Relaxed crystal structures

SmAu4Si2 (Cmmm), relaxed in r2SCAN:
{"group": "Cmmm", "cell": {"a": 4.344, "b": 13.706, "c": 4.341}, "sites": [["Sm", "2a", 0, 0, 0], ["Au", "4i", 0, 0.3262, 0], ["Au", "4j", 0, 0.1728, 0.5], ["Si", "4j", 0, 0.4143, 0.5]]}

Sm3Si2B12 (Cmmm), relaxed in r2SCAN:
{"group": "Cmmm", "cell": {"a": 4.148, "b": 23.005, "c": 4.129}, "sites": [["Sm", "2a", 0, 0, 0], ["Sm", "4i", 0, 0.1717, 0], ["B", "4j", 0, 0.4644, 0.5], ["B", "4j", 0, 0.3564, 0.5], ["B", "8q", 0.1998, 0.0895, 0.5], ["B", "8n", 0, 0.4113, 0.1991], ["Si", "4j", 0, 0.2707, 0.5]]}

AuBe7Si (P-3m1), relaxed in r2SCAN:
{"group": "P-3m1", "cell": {"a": 4.308, "c": 10.88}, "sites": [["Si", "2d", "1/3", "2/3", 0.0217], ["Au", "2d", "1/3", "2/3", 0.3006], ["Be", "2c", 0, 0, 0.3898], ["Be", "1a", 0, 0, 0], ["Be", "2d", "1/3", "2/3", 0.6622], ["Be", "3f", 0.5, 0, 0.5], ["Be", "6i", 0.834, 0.166, 0.172]]}

Sm9Si2As8 (R-3m), relaxed in r2SCAN:
{"group": "R-3m", "cell": {"a": 4.172, "c": 95.333}, "sites": [["Sm", "3a", 0, 0, 0], ["Sm", "6c", 0, 0, 0.3695], ["Sm", "6c", 0, 0, 0.739], ["Sm", "6c", 0, 0, 0.1085], ["Sm", "6c", 0, 0, 0.4779], ["As", "6c", 0, 0, 0.6848], ["As", "6c", 0, 0, 0.0543], ["As", "6c", 0, 0, 0.4239], ["As", "6c", 0, 0, 0.7933], ["Si", "6c", 0, 0, 0.1649]]}

Sm18Si4As17 (R-3m), relaxed in r2SCAN:
{"group": "R-3m", "cell": {"a": 4.169, "c": 197.787}, "sites": [["As", "3a", 0, 0, 0], ["Sm", "6c", 0, 0, 0.3421], ["As", "6c", 0, 0, 0.6841], ["Sm", "6c", 0, 0, 0.0262], ["As", "6c", 0, 0, 0.3683], ["Sm", "6c", 0, 0, 0.7103], ["As", "6c", 0, 0, 0.0524], ["Sm", "6c", 0, 0, 0.3944], ["As", "6c", 0, 0, 0.7365], ["Sm", "6c", 0, 0, 0.0785], ["As", "6c", 0, 0, 0.4206], ["Sm", "6c", 0, 0, 0.7626], ["As", "6c", 0, 0, 0.1048], ["Sm", "6c", 0, 0, 0.4467], ["As", "6c", 0, 0, 0.7889], ["Sm", "6c", 0, 0, 0.1308], ["As", "6c", 0, 0, 0.4731], ["Sm", "6c", 0, 0, 0.8149], ["Si", "6c", 0, 0, 0.1579], ["Si", "6c", 0, 0, 0.4941]]}

Sm18Si4As17 (P-3m1), relaxed in r2SCAN:
{"group": "P-3m1", "cell": {"a": 4.164, "c": 66.115}, "sites": [["As", "1a", 0, 0, 0], ["Sm", "2d", "1/3", "2/3", 0.0261], ["As", "2d", "2/3", "1/3", 0.0523], ["Sm", "2c", 0, 0, 0.0784], ["As", "2d", "1/3", "2/3", 0.1046], ["Sm", "2d", "2/3", "1/3", 0.1307], ["As", "2c", 0, 0, 0.1569], ["Sm", "2d", "1/3", "2/3", 0.183], ["As", "2d", "2/3", "1/3", 0.2092], ["Sm", "2c", 0, 0, 0.2353], ["As", "2d", "1/3", "2/3", 0.2614], ["Sm", "2d", "2/3", "1/3", 0.2876], ["As", "2c", 0, 0, 0.3137], ["Sm", "2d", "1/3", "2/3", 0.3398], ["As", "2d", "2/3", "1/3", 0.366], ["Sm", "2c", 0, 0, 0.3919], ["As", "2d", "1/3", "2/3", 0.4182], ["Sm", "2d", "2/3", "1/3", 0.4442], ["Si", "2d", "1/3", "2/3", 0.475], ["Si", "2c", 0, 0, 0.4822]]}

Sm18Si4As17 (R-3m), relaxed in r2SCAN:
{"group": "R-3m", "cell": {"a": 4.159, "c": 200.69}, "sites": [["As", "3a", 0, 0, 0], ["Sm", "6c", 0, 0, 0.6753], ["As", "6c", 0, 0, 0.3506], ["Sm", "6c", 0, 0, 0.0259], ["As", "6c", 0, 0, 0.7012], ["Sm", "6c", 0, 0, 0.3764], ["As", "6c", 0, 0, 0.0517], ["Sm", "6c", 0, 0, 0.727], ["As", "6c", 0, 0, 0.4023], ["Sm", "6c", 0, 0, 0.0776], ["As", "6c", 0, 0, 0.7529], ["Sm", "6c", 0, 0, 0.4281], ["As", "6c", 0, 0, 0.1034], ["Sm", "6c", 0, 0, 0.7786], ["As", "6c", 0, 0, 0.454], ["Sm", "6c", 0, 0, 0.1291], ["As", "6c", 0, 0, 0.8046], ["Sm", "6c", 0, 0, 0.4794], ["Si", "6c", 0, 0, 0.1567], ["Si", "6c", 0, 0, 0.4942]]}

Sm18Si4As17 (P-3m1), relaxed in r2SCAN:
{"group": "P-3m1", "cell": {"a": 4.164, "c": 132.87}, "sites": [["Si", "2d", "2/3", "1/3", 0.0013], ["Sm", "2c", 0, 0, 0.0159], ["As", "2d", "1/3", "2/3", 0.0287], ["Sm", "2d", "2/3", "1/3", 0.0417], ["As", "2c", 0, 0, 0.0547], ["Sm", "2d", "1/3", "2/3", 0.0677], ["As", "2d", "2/3", "1/3", 0.0807], ["Sm", "2c", 0, 0, 0.0937], ["As", "2d", "1/3", "2/3", 0.1067], ["Sm", "2d", "2/3", "1/3", 0.1198], ["As", "2c", 0, 0, 0.1327], ["Sm", "2d", "1/3", "2/3", 0.1458], ["As", "2d", "2/3", "1/3", 0.1588], ["Sm", "2c", 0, 0, 0.1718], ["As", "2d", "1/3", "2/3", 0.1848], ["Sm", "2d", "2/3", "1/3", 0.1978], ["As", "2c", 0, 0, 0.2108], ["Sm", "2d", "1/3", "2/3", 0.2238], ["As", "2d", "2/3", "1/3", 0.2368], ["Sm", "2c", 0, 0, 0.2498], ["As", "2d", "1/3", "2/3", 0.2628], ["Sm", "2d", "2/3", "1/3", 0.2758], ["As", "2c", 0, 0, 0.2888], ["Sm", "2d", "1/3", "2/3", 0.3018], ["As", "2d", "2/3", "1/3", 0.3149], ["Sm", "2c", 0, 0, 0.3278], ["As", "2d", "1/3", "2/3", 0.3409], ["Sm", "2d", "2/3", "1/3", 0.3538], ["As", "2c", 0, 0, 0.3669], ["Sm", "2d", "1/3", "2/3", 0.3798], ["As", "2d", "2/3", "1/3", 0.3929], ["Sm", "2c", 0, 0, 0.4057], ["As", "2d", "1/3", "2/3", 0.4189], ["Sm", "2d", "2/3", "1/3", 0.4316], ["As", "2c", 0, 0, 0.445], ["Sm", "2d", "1/3", "2/3", 0.4572], ["Si", "2d", "2/3", "1/3", 0.4732], ["Si", "2d", "1/3", "2/3", 0.4797], ["Si", "2d", "1/3", "2/3", 0.4975]]}

Sm18Si4As17 (P3m1), relaxed in r2SCAN:
{"group": "P3m1", "cell": {"a": 4.169, "c": 131.936}, "sites": [["Si", "1b", "1/3", "2/3", 0], ["Si", "1c", "2/3", "1/3", 0], ["Sm", "1a", 0, 0, 0.0158], ["As", "1b", "1/3", "2/3", 0.0289], ["Sm", "1c", "2/3", "1/3", 0.0418], ["As", "1a", 0, 0, 0.0549], ["Sm", "1b", "1/3", "2/3", 0.068], ["As", "1c", "2/3", "1/3", 0.0811], ["Sm", "1a", 0, 0, 0.0942], ["As", "1b", "1/3", "2/3", 0.1073], ["Sm", "1c", "2/3", "1/3", 0.1204], ["As", "1a", 0, 0, 0.1335], ["Sm", "1b", "1/3", "2/3", 0.1466], ["As", "1c", "2/3", "1/3", 0.1597], ["Sm", "1a", 0, 0, 0.1728], ["As", "1b", "1/3", "2/3", 0.1859], ["Sm", "1c", "2/3", "1/3", 0.199], ["As", "1a", 0, 0, 0.2121], ["Sm", "1b", "1/3", "2/3", 0.2251], ["As", "1c", "2/3", "1/3", 0.2382], ["Sm", "1a", 0, 0, 0.2513], ["As", "1b", "1/3", "2/3", 0.2644], ["Sm", "1c", "2/3", "1/3", 0.2775], ["As", "1a", 0, 0, 0.2906], ["Sm", "1b", "1/3", "2/3", 0.3036], ["As", "1c", "2/3", "1/3", 0.3168], ["Sm", "1a", 0, 0, 0.3298], ["As", "1b", "1/3", "2/3", 0.3429], ["Sm", "1c", "2/3", "1/3", 0.3559], ["As", "1a", 0, 0, 0.3691], ["Sm", "1b", "1/3", "2/3", 0.382], ["As", "1c", "2/3", "1/3", 0.3953], ["Sm", "1a", 0, 0, 0.4081], ["As", "1b", "1/3", "2/3", 0.4215], ["Sm", "1c", "2/3", "1/3", 0.4342], ["Si", "1a", 0, 0, 0.4486], ["Si", "1b", "1/3", "2/3", 0.4536], ["Si", "1b", "1/3", "2/3", 0.4714], ["Si", "1c", "2/3", "1/3", 0.476], ["Si", "1c", "2/3", "1/3", 0.4941], ["Si", "1b", "1/3", "2/3", 0.4991], ["Sm", "1a", 0, 0, 0.5135], ["As", "1c", "2/3", "1/3", 0.5261], ["Sm", "1b", "1/3", "2/3", 0.5396], ["As", "1a", 0, 0, 0.5523], ["Sm", "1c", "2/3", "1/3", 0.5657], ["As", "1b", "1/3", "2/3", 0.5785], ["Sm", "1a", 0, 0, 0.5917], ["As", "1c", "2/3", "1/3", 0.6047], ["Sm", "1b", "1/3", "2/3", 0.6178], ["As", "1a", 0, 0, 0.6309], ["Sm", "1c", "2/3", "1/3", 0.644], ["As", "1b", "1/3", "2/3", 0.6571], ["Sm", "1a", 0, 0, 0.6701], ["As", "1c", "2/3", "1/3", 0.6832], ["Sm", "1b", "1/3", "2/3", 0.6963], ["As", "1a", 0, 0, 0.7094], ["Sm", "1c", "2/3", "1/3", 0.7225], ["As", "1b", "1/3", "2/3", 0.7356], ["Sm", "1a", 0, 0, 0.7487], ["As", "1c", "2/3", "1/3", 0.7618], ["Sm", "1b", "1/3", "2/3", 0.7749], ["As", "1a", 0, 0, 0.7879], ["Sm", "1c", "2/3", "1/3", 0.801], ["As", "1b", "1/3", "2/3", 0.8141], ["Sm", "1a", 0, 0, 0.8272], ["As", "1c", "2/3", "1/3", 0.8403], ["Sm", "1b", "1/3", "2/3", 0.8534], ["As", "1a", 0, 0, 0.8665], ["Sm", "1c", "2/3", "1/3", 0.8796], ["As", "1b", "1/3", "2/3", 0.8927], ["Sm", "1a", 0, 0, 0.9058], ["As", "1c", "2/3", "1/3", 0.9189], ["Sm", "1b", "1/3", "2/3", 0.932], ["As", "1a", 0, 0, 0.9451], ["Sm", "1c", "2/3", "1/3", 0.9582], ["As", "1b", "1/3", "2/3", 0.9712], ["Sm", "1a", 0, 0, 0.9842]]}

Sm18Si4As17 (R-3m), relaxed in r2SCAN:
{"group": "R-3m", "cell": {"a": 4.207, "c": 193.488}, "sites": [["As", "3a", 0, 0, 0], ["Sm", "6c", 0, 0, 0.6755], ["As", "6c", 0, 0, 0.3511], ["Sm", "6c", 0, 0, 0.0266], ["As", "6c", 0, 0, 0.7021], ["Sm", "6c", 0, 0, 0.3776], ["As", "6c", 0, 0, 0.0532], ["Sm", "6c", 0, 0, 0.7287], ["As", "6c", 0, 0, 0.4042], ["Sm", "6c", 0, 0, 0.0797], ["As", "6c", 0, 0, 0.7553], ["Sm", "6c", 0, 0, 0.4308], ["As", "6c", 0, 0, 0.1064], ["Sm", "6c", 0, 0, 0.7818], ["As", "6c", 0, 0, 0.4574], ["Sm", "6c", 0, 0, 0.1329], ["As", "6c", 0, 0, 0.8084], ["Sm", "6c", 0, 0, 0.4837], ["Si", "6c", 0, 0, 0.16], ["Si", "6c", 0, 0, 0.8279]]}
